Relaxed structures: Cd0.125Zn0.875O/Mg0.125Zn0.875O on ZnO(0001)

Each layer is strained to the substrate's lattice, and an alloy is one quasirandom cell.

A superlattice of the two layers (Cd4Mg4O48Zn40), relaxed in r2SCAN:
96
Lattice="6.456 0 0 -3.228 5.5911 0 0 0 31.6932" pbc="T T T"
O 1.728 0.917 0.593
O 4.728 0.917 0.593
O 0 3.876 0.611
O 3.228 3.745 0.671
Zn 3.228 1.895 1.347
Zn -1.622 4.7 1.293
Zn 1.622 4.7 1.293
Cd 0 1.885 1.42
O -1.728 4.772 3.257
O 1.728 4.772 3.257
O 3.228 1.894 3.355
O 0 1.809 3.571
Zn 3.228 3.765 3.993
Zn 1.647 0.95 4.075
Zn 4.809 0.95 4.075
Cd 0 3.865 4.158
O 3.228 3.734 5.986
O 1.628 0.911 6.056
O 4.828 0.911 6.056
O 0 3.721 6.316
Zn 0 1.809 6.729
Zn 3.228 1.881 6.68
Zn -1.66 4.661 6.76
Zn 1.661 4.661 6.76
O 3.228 1.881 8.646
O 0 1.843 8.715
O -1.644 4.657 8.718
O 1.644 4.657 8.718
Zn 1.638 0.936 9.326
Zn 4.818 0.936 9.326
Zn 0 3.731 9.289
Zn 3.228 3.705 9.385
O 1.729 0.897 11.274
O 4.727 0.897 11.274
O 0 3.85 11.264
O 3.228 3.707 11.357
Zn 3.228 1.861 12.046
Zn -1.623 4.673 11.951
Zn 1.623 4.673 11.951
Cd 0 1.867 12.099
O -1.73 4.747 13.921
O 1.73 4.746 13.921
O 3.228 1.866 14.042
O 0 1.783 14.259
Zn 3.228 3.741 14.668
Zn 1.65 0.916 14.759
Zn 4.806 0.916 14.759
Cd 0 3.849 14.827
O 1.622 0.884 16.734
O 4.834 0.884 16.734
O 3.228 3.696 16.663
O 0 3.682 16.988
Mg 0 1.782 17.372
Zn 3.228 1.834 17.368
Zn -1.655 4.634 17.428
Zn 1.655 4.634 17.428
O 0 1.822 19.329
O 3.228 1.836 19.338
O -1.624 4.624 19.387
O 1.624 4.624 19.387
Mg 0 3.683 19.939
Zn 1.603 0.905 19.989
Zn 4.853 0.905 19.989
Zn 3.228 3.691 20.023
O 0 3.697 21.904
O 1.613 0.908 21.954
O 4.843 0.908 21.954
O 3.228 3.699 21.981
Zn 3.228 1.832 22.591
Zn 0 1.85 22.587
Zn -1.598 4.63 22.579
Zn 1.598 4.63 22.579
O -1.608 4.645 24.545
O 1.608 4.645 24.545
O 3.228 1.847 24.556
O 0 1.855 24.554
Zn 1.614 0.913 25.183
Zn 4.842 0.913 25.183
Zn 0 3.72 25.196
Zn 3.228 3.717 25.169
O 1.598 0.948 27.148
O 4.858 0.948 27.148
O 3.228 3.747 27.13
O 0 3.724 27.163
Zn 3.228 1.875 27.742
Mg 0 1.871 27.78
Zn -1.615 4.676 27.774
Zn 1.615 4.676 27.774
O 0 1.916 29.737
O 3.228 1.907 29.705
O -1.613 4.678 29.738
O 1.612 4.678 29.738
Zn 1.617 0.963 30.335
Zn 4.839 0.963 30.335
Mg 0 3.773 30.364
Zn 3.228 3.758 30.381

A superlattice of the two layers (Cd3Mg3O48Zn42), relaxed in r2SCAN:
96
Lattice="6.456 0 0 -3.228 5.5911 0 0 0 31.6932" pbc="T T T"
O 0 1.778 0.647
O -1.72 4.753 0.64
O 1.72 4.753 0.64
O 3.228 1.89 0.723
Zn 1.611 0.963 1.365
Zn 4.845 0.963 1.365
Zn 3.228 3.758 1.356
Cd 0 3.768 1.458
O 3.228 3.751 3.342
O 1.609 0.948 3.356
O 4.847 0.949 3.356
O 0 3.744 3.623
Zn 3.228 1.888 4
Zn 0 1.84 4.085
Zn -1.655 4.696 4.072
Zn 1.655 4.696 4.072
O 3.228 1.894 5.972
O -1.643 4.681 6.038
O 1.643 4.681 6.038
O 0 1.868 6.064
Zn 0 3.763 6.624
Zn 1.64 0.953 6.666
Zn 4.816 0.953 6.667
Zn 3.228 3.724 6.707
O 1.732 0.907 8.616
O 4.724 0.908 8.616
O 0 3.872 8.599
O 3.228 3.721 8.687
Zn -1.624 4.684 9.302
Zn 1.624 4.684 9.302
Cd 0 1.886 9.424
Zn 3.228 1.878 9.39
O -1.725 4.742 11.275
O 1.725 4.742 11.275
O 3.228 1.869 11.393
O 0 1.784 11.583
Zn 3.228 3.743 12.025
Zn 1.643 0.92 12.101
Zn 4.813 0.92 12.101
Cd 0 3.836 12.195
O 3.228 3.699 14.027
O 1.628 0.881 14.084
O 4.827 0.881 14.084
O 0 3.695 14.359
Zn 3.228 1.841 14.727
Zn 0 1.776 14.759
Zn -1.664 4.636 14.802
Zn 1.664 4.636 14.802
O 0 1.816 16.733
O 3.228 1.83 16.703
O -1.623 4.621 16.76
O 1.623 4.621 16.76
Mg 0 3.683 17.319
Zn 1.613 0.897 17.371
Zn 4.843 0.897 17.371
Zn 3.228 3.686 17.39
O 1.615 0.899 19.341
O 4.84 0.899 19.341
O 0 3.69 19.29
O 3.228 3.69 19.354
Zn 0 1.84 19.973
Zn 3.228 1.827 19.981
Zn -1.601 4.62 19.969
Zn 1.601 4.62 19.969
O 0 1.838 21.945
O 3.228 1.835 21.949
O -1.611 4.629 21.939
O 1.611 4.629 21.939
Zn 1.616 0.899 22.58
Zn 4.84 0.899 22.58
Zn 0 3.703 22.59
Zn 3.228 3.701 22.579
O 1.602 0.925 24.55
O 4.855 0.925 24.55
O 3.228 3.719 24.549
O 0 3.701 24.56
Mg 0 1.848 25.18
Zn 3.228 1.843 25.172
Zn -1.609 4.655 25.185
Zn 1.609 4.655 25.185
O 0 1.898 27.137
O 3.228 1.88 27.141
O -1.6 4.669 27.16
O 1.6 4.669 27.16
Zn 1.606 0.952 27.779
Zn 4.851 0.952 27.779
Mg 0 3.741 27.798
Zn 3.228 3.749 27.777
O 1.625 0.964 29.748
O 4.832 0.964 29.748
O 3.228 3.738 29.749
O 0 3.754 29.761
Zn 0 1.881 30.389
Zn 3.228 1.887 30.426
Zn -1.623 4.69 30.381
Zn 1.623 4.69 30.381
